Relaxed surfaces of Hf2CuCd (P4mm)

Miller indices refer to the conventional cell with roughly a = 3.2 Å, c = 7.4 Å. A slab's termination, or an adsorbate's site, needn't be the most stable one. Unless it was free, the lattice is the bulk crystal's, which may come from another functional.

A (001) slab (1 Cd, 1 Cu and 2 Hf atoms), relaxed in RPBE with the first 2 atoms held:
4
Lattice="3.2029 0 0 0 3.2029 0 0 0 21.1301" pbc="T T F"
Cd 1.601 1.601 6.384
Hf 0 0 8.573
Hf 1.601 1.601 10.729
Cu 0 0 12.367

A (001) slab with H added as an adsorbate (4 Cd, 4 Cu, 1 H and 8 Hf atoms), relaxed in RPBE with the first 8 atoms held:
17
Lattice="6.4058 0 0 0 6.4058 0 0 0 21.1301" pbc="T T F"
Cd 1.601 1.601 6.384
Cd 4.804 1.601 6.384
Cd 1.601 4.804 6.384
Cd 4.804 4.804 6.384
Hf 0 0 8.573
Hf 3.203 0 8.573
Hf 0 3.203 8.573
Hf 3.203 3.203 8.573
Hf 4.804 1.617 10.67
Hf 4.804 4.788 10.67
Hf 1.601 1.586 10.808
Hf 1.601 4.82 10.808
H 1.601 0 12.377
Cu 3.429 0 12.386
Cu 6.18 0 12.386
Cu 3.304 3.203 12.379
Cu 6.305 3.203 12.379

A (001) slab with H added as an adsorbate (4 Cd, 4 Cu, 1 H and 8 Hf atoms), relaxed in RPBE with the first 8 atoms held:
17
Lattice="6.4058 0 0 0 6.4058 0 0 0 21.1301" pbc="T T F"
Cd 1.601 1.601 6.384
Cd 4.804 1.601 6.384
Cd 1.601 4.804 6.384
Cd 4.804 4.804 6.384
Hf 0 0 8.573
Hf 3.203 0 8.573
Hf 0 3.203 8.573
Hf 3.203 3.203 8.573
Hf 4.78 1.609 10.69
Hf 1.609 4.78 10.69
Hf 4.804 4.804 10.732
Hf 1.602 1.602 10.807
Cu 0.005 0.005 12.371
Cu 3.269 3.269 12.388
Cu 6.364 3.256 12.38
Cu 3.256 6.364 12.38
H 1.21 1.21 12.809

A (001) slab with H added as an adsorbate (4 Cd, 4 Cu, 1 H and 8 Hf atoms), relaxed in RPBE with the first 8 atoms held:
17
Lattice="6.4058 0 0 0 6.4058 0 0 0 21.1301" pbc="T T F"
Cd 1.601 1.601 6.384
Cd 4.804 1.601 6.384
Cd 1.601 4.804 6.384
Cd 4.804 4.804 6.384
Hf 0 0 8.573
Hf 3.203 0 8.573
Hf 0 3.203 8.573
Hf 3.203 3.203 8.573
Hf 4.804 1.601 10.689
Hf 1.601 4.804 10.689
Hf 1.601 1.601 10.776
Hf 4.804 4.804 10.784
Cu 0.018 0.018 12.388
Cu 3.185 0.018 12.388
Cu 0.018 3.185 12.388
Cu 3.185 3.185 12.388
H 1.601 1.601 12.822

A (001) slab with CH3 added as an adsorbate (1 C, 4 Cd, 4 Cu, 3 H and 8 Hf atoms), relaxed in RPBE with the first 8 atoms held:
20
Lattice="6.4058 0 0 0 6.4058 0 0 0 21.1301" pbc="T T F"
Cu 0 0 6.311
Cu 3.203 0 6.311
Cu 0 3.203 6.311
Cu 3.203 3.203 6.311
Hf 1.601 1.601 7.949
Hf 4.804 1.601 7.949
Hf 1.601 4.804 7.949
Hf 4.804 4.804 7.949
Hf 3.234 3.234 10.093
Hf 6.376 3.234 10.093
Hf 3.234 6.375 10.092
Hf 6.376 6.376 10.092
Cd 1.601 1.602 12.215
Cd 4.802 1.603 12.25
Cd 1.601 4.806 12.25
Cd 4.805 4.806 12.623
C 4.819 4.817 14.864
H 5.488 4.032 15.241
H 5.171 5.788 15.235
H 3.808 4.636 15.251

A (001) slab with CH3 added as an adsorbate (1 C, 4 Cd, 4 Cu, 3 H and 8 Hf atoms), relaxed in RPBE with the first 8 atoms held:
20
Lattice="6.4058 0 0 0 6.4058 0 0 0 21.1301" pbc="T T F"
Cd 1.601 1.601 6.384
Cd 4.804 1.601 6.384
Cd 1.601 4.804 6.384
Cd 4.804 4.804 6.384
Hf 0 0 8.573
Hf 3.203 0 8.573
Hf 0 3.203 8.573
Hf 3.203 3.203 8.573
Hf 1.627 1.602 10.692
Hf 4.784 1.601 10.683
Hf 1.577 4.805 10.749
Hf 4.834 4.804 10.751
Cu 3.213 3.231 12.342
Cu 3.215 6.379 12.341
Cu 0.004 0.237 12.475
Cu 0.009 2.948 12.483
C 0.095 1.615 14.167
H 6.052 0.675 14.555
H 1.111 1.701 14.577
H 5.86 2.407 14.603
